Relaxed surfaces of MoTi3Nb2B4 (P2/m)

Miller indices refer to the conventional cell with roughly a = 6.1 Å, b = 3.2 Å, c = 6.1 Å, beta = 90.2°. A slab's termination, or an adsorbate's site, needn't be the most stable one. Unless it was free, the lattice is the bulk crystal's, which may come from another functional.

A (012) slab with CO added as an adsorbate (16 B, 1 C, 4 Mo, 8 Nb, 1 O and 12 Ti atoms), relaxed in RPBE with the first 20 atoms held:
42
Lattice="6.1049 0 0 -0.0669 8.9486 0 0 0 22.4237" pbc="T T F"
B 2.344 1.951 6.309
B 0.654 6.434 6.272
Ti 1.787 4.275 6.367
Nb 1.114 8.835 6.415
Ti 2.964 6.879 6.489
Mo 0.03 2.389 6.604
Ti 4.095 0.514 7.022
B 3.658 2.846 7.001
Nb 5.047 4.923 6.974
B 5.403 7.306 7.029
B 0.63 4.015 8.373
B 2.35 8.514 8.383
Ti 1.917 1.936 8.583
Nb 1.058 6.446 8.585
Mo 0.004 0.015 8.817
Ti 3.032 4.507 8.804
Nb 4.982 2.53 9.141
Ti 4.121 7.035 9.139
B 3.673 0.45 9.323
B 5.403 4.931 9.301
B 0.614 1.649 10.611
B 2.365 6.125 10.582
Nb 1.053 4.061 10.753
Ti 1.869 8.492 10.752
Ti 3.002 2.08 11.123
Mo 6.011 6.554 11.051
Ti 4.117 4.644 11.324
Nb 4.983 0.163 11.487
B 3.624 7.005 11.522
B 5.391 2.583 11.558
B 0.645 8.023 12.66
Nb 1.035 1.821 12.921
B 2.4 3.767 12.885
Ti 1.946 6.051 12.873
Mo 6.026 4.205 13.323
Nb 4.817 6.745 13.496
Ti 4.17 2.363 13.586
B 3.724 4.66 13.6
Ti 2.642 8.69 13.566
B 0.03 8.912 13.92
C 4.648 8.923 14.188
O 3.867 0.804 14.91

A (012) slab with CO added as an adsorbate (16 B, 1 C, 4 Mo, 8 Nb, 1 O and 12 Ti atoms), relaxed in RPBE with the first 20 atoms held:
42
Lattice="6.1049 0 0 -0.0669 8.9486 0 0 0 22.4237" pbc="T T F"
B 2.344 1.951 6.309
B 0.654 6.434 6.272
Ti 1.787 4.275 6.367
Nb 1.114 8.835 6.415
Ti 2.964 6.879 6.489
Mo 0.03 2.389 6.604
Ti 4.095 0.514 7.022
B 3.658 2.846 7.001
Nb 5.047 4.923 6.974
B 5.403 7.306 7.029
B 0.63 4.015 8.373
B 2.35 8.514 8.383
Ti 1.917 1.936 8.583
Nb 1.058 6.446 8.585
Mo 0.004 0.015 8.817
Ti 3.032 4.507 8.804
Nb 4.982 2.53 9.141
Ti 4.121 7.035 9.139
B 3.673 0.45 9.323
B 5.403 4.931 9.301
B 0.632 1.643 10.618
B 2.368 6.131 10.612
Nb 1.062 4.045 10.782
Ti 1.84 8.495 10.783
Ti 3 2.074 11.117
Mo 6.04 6.557 11.113
Nb 4.979 0.129 11.341
Ti 4.12 4.65 11.329
B 5.406 2.544 11.543
B 3.624 7.015 11.544
Nb 0.992 1.646 12.946
B 2.386 3.726 12.902
Ti 1.962 6.073 12.935
B 0.566 8.232 12.877
Mo 6.034 4.231 13.388
Ti 2.999 8.662 13.446
Nb 4.851 6.704 13.519
B 5.38 0.152 13.647
Ti 4.247 2.287 13.56
B 3.702 4.611 13.576
C 0.356 5.275 15.053
O 0.596 5.822 16.075

A (012) slab (16 B, 4 Mo, 8 Nb and 12 Ti atoms), relaxed in RPBE with the first 20 atoms held:
40
Lattice="6.1049 0 0 -0.0669 8.9486 0 0 0 22.4237" pbc="T T F"
B 2.344 1.951 6.309
B 0.654 6.434 6.272
Ti 1.787 4.275 6.367
Nb 1.114 8.835 6.415
Ti 2.964 6.879 6.489
Mo 0.03 2.389 6.604
Ti 4.095 0.514 7.022
B 3.658 2.846 7.001
Nb 5.047 4.923 6.974
B 5.403 7.306 7.029
B 0.63 4.015 8.373
B 2.35 8.514 8.383
Ti 1.917 1.936 8.583
Nb 1.058 6.446 8.585
Mo 0.004 0.015 8.817
Ti 3.032 4.507 8.804
Nb 4.982 2.53 9.141
Ti 4.121 7.035 9.139
B 3.673 0.45 9.323
B 5.403 4.931 9.301
B 0.635 1.644 10.624
B 2.365 6.125 10.601
Nb 1.056 4.044 10.782
Ti 1.851 8.489 10.785
Ti 3.005 2.069 11.118
Mo 6.034 6.56 11.106
Nb 4.979 0.129 11.34
Ti 4.12 4.64 11.34
B 3.621 7.009 11.54
B 5.407 2.56 11.55
B 2.377 3.729 12.925
Ti 1.942 6.062 12.902
B 0.568 8.216 12.897
Nb 0.99 1.652 12.95
Mo 6.007 4.185 13.318
Ti 3.007 8.644 13.436
Nb 4.858 6.687 13.508
Ti 4.249 2.299 13.556
B 3.694 4.622 13.615
B 5.385 0.14 13.652
